Relaxed structures from a DFT study of the aqueous cleavage of the B-O bond of B(OH)2-OSi(OH)3 (a cluster model of borosilicate glass) by HO2⁻ (keeping its O-O bond); 3 further explicit waters

They can include metastable forms and fragments. Learned potentials proposed many of the starting structures.

The reactants' complex (1 B, 12 H, 11 O and 1 Si atoms, charge -1, singlet), relaxed in B3LYP-D4 in a continuum of water:
25
pbc="F F F"
O -0.849 -0.443 -0.24
Si 0.667 -0.495 0.206
O 1.457 -1.895 -0.139
O 1.487 0.769 -0.522
O 0.917 -0.351 1.83
B 0.484 0.268 2.969
O -0.457 1.254 3.029
O 1.022 -0.11 4.183
O -1.62 2.416 0.884
O -2.408 1.54 0.048
O 0.874 -2.875 -2.626
O -1.589 -1.734 -2.403
O 0.294 3.198 -0.801
H -2.287 -2.353 -2.145
H 1.305 -2.279 -1.039
H 2.442 0.826 -0.37
H -0.839 1.579 2.177
H 1.676 -0.818 4.088
H -1.786 0.724 -0.063
H -0.945 2.793 0.247
H 0.813 -3.843 -2.634
H -0.066 -2.554 -2.633
H -1.346 -1.239 -1.558
H 0.774 2.333 -0.775
H -0.022 3.288 -1.713

The products' complex (1 B, 12 H, 11 O and 1 Si atoms, charge -1, singlet), relaxed in B3LYP-D4 in a continuum of water:
25
pbc="F F F"
O 0.598 -1.675 2.544
Si -0.507 -1.667 1.32
O -1.36 -3.085 1.477
O -1.603 -0.487 1.717
O 0.138 -1.48 -0.125
B -1.75 1.051 -1.356
O -1.438 2.34 -1.081
O -2.85 0.473 -0.777
O -0.923 0.349 -2.229
O -1.193 -1.074 -2.21
O 2.385 0.405 2.327
O 1.184 2.74 -1.452
O 1.985 0.349 -0.385
H 1.251 -0.933 2.535
H -0.923 -3.889 1.159
H -2.152 -0.144 0.988
H -0.494 2.568 -1.31
H -2.999 -0.42 -1.133
H -0.647 -1.343 -1.357
H 2.023 1.233 2.678
H 2.318 0.49 1.343
H 1.454 2.762 -2.382
H 1.503 1.864 -1.111
H 1.27 -0.371 -0.325
H 2.729 -0.058 -0.854

An intermediate (1 B, 12 H, 11 O and 1 Si atoms, charge -1, singlet), relaxed in B3LYP-D4 in a continuum of water:
25
pbc="F F F"
O -0.529 -1.741 -1.141
Si 0.786 -1.577 -0.166
O 1.435 -3.087 -0.101
O 1.888 -0.573 -0.843
O 0.338 -1.109 1.308
B -0.509 -0.068 1.898
O -1.146 -0.534 3.118
O 0.296 1.124 2.17
O -1.543 0.406 0.884
O -2.443 -0.671 0.521
O -0.85 1.923 -1.283
O -0.768 -0.02 -3.162
O 1.644 1.978 0.025
H -0.579 -1.161 -1.953
H 2.165 -3.237 0.517
H 1.864 0.381 -0.573
H -1.724 -1.288 2.933
H -0.212 1.786 2.659
H -1.909 -1.158 -0.155
H -1.156 1.373 -0.519
H 0.068 2.147 -1.026
H -0.772 0.768 -2.553
H 0.037 0.071 -3.694
H 2.427 2.504 0.246
H 1.192 1.762 0.888
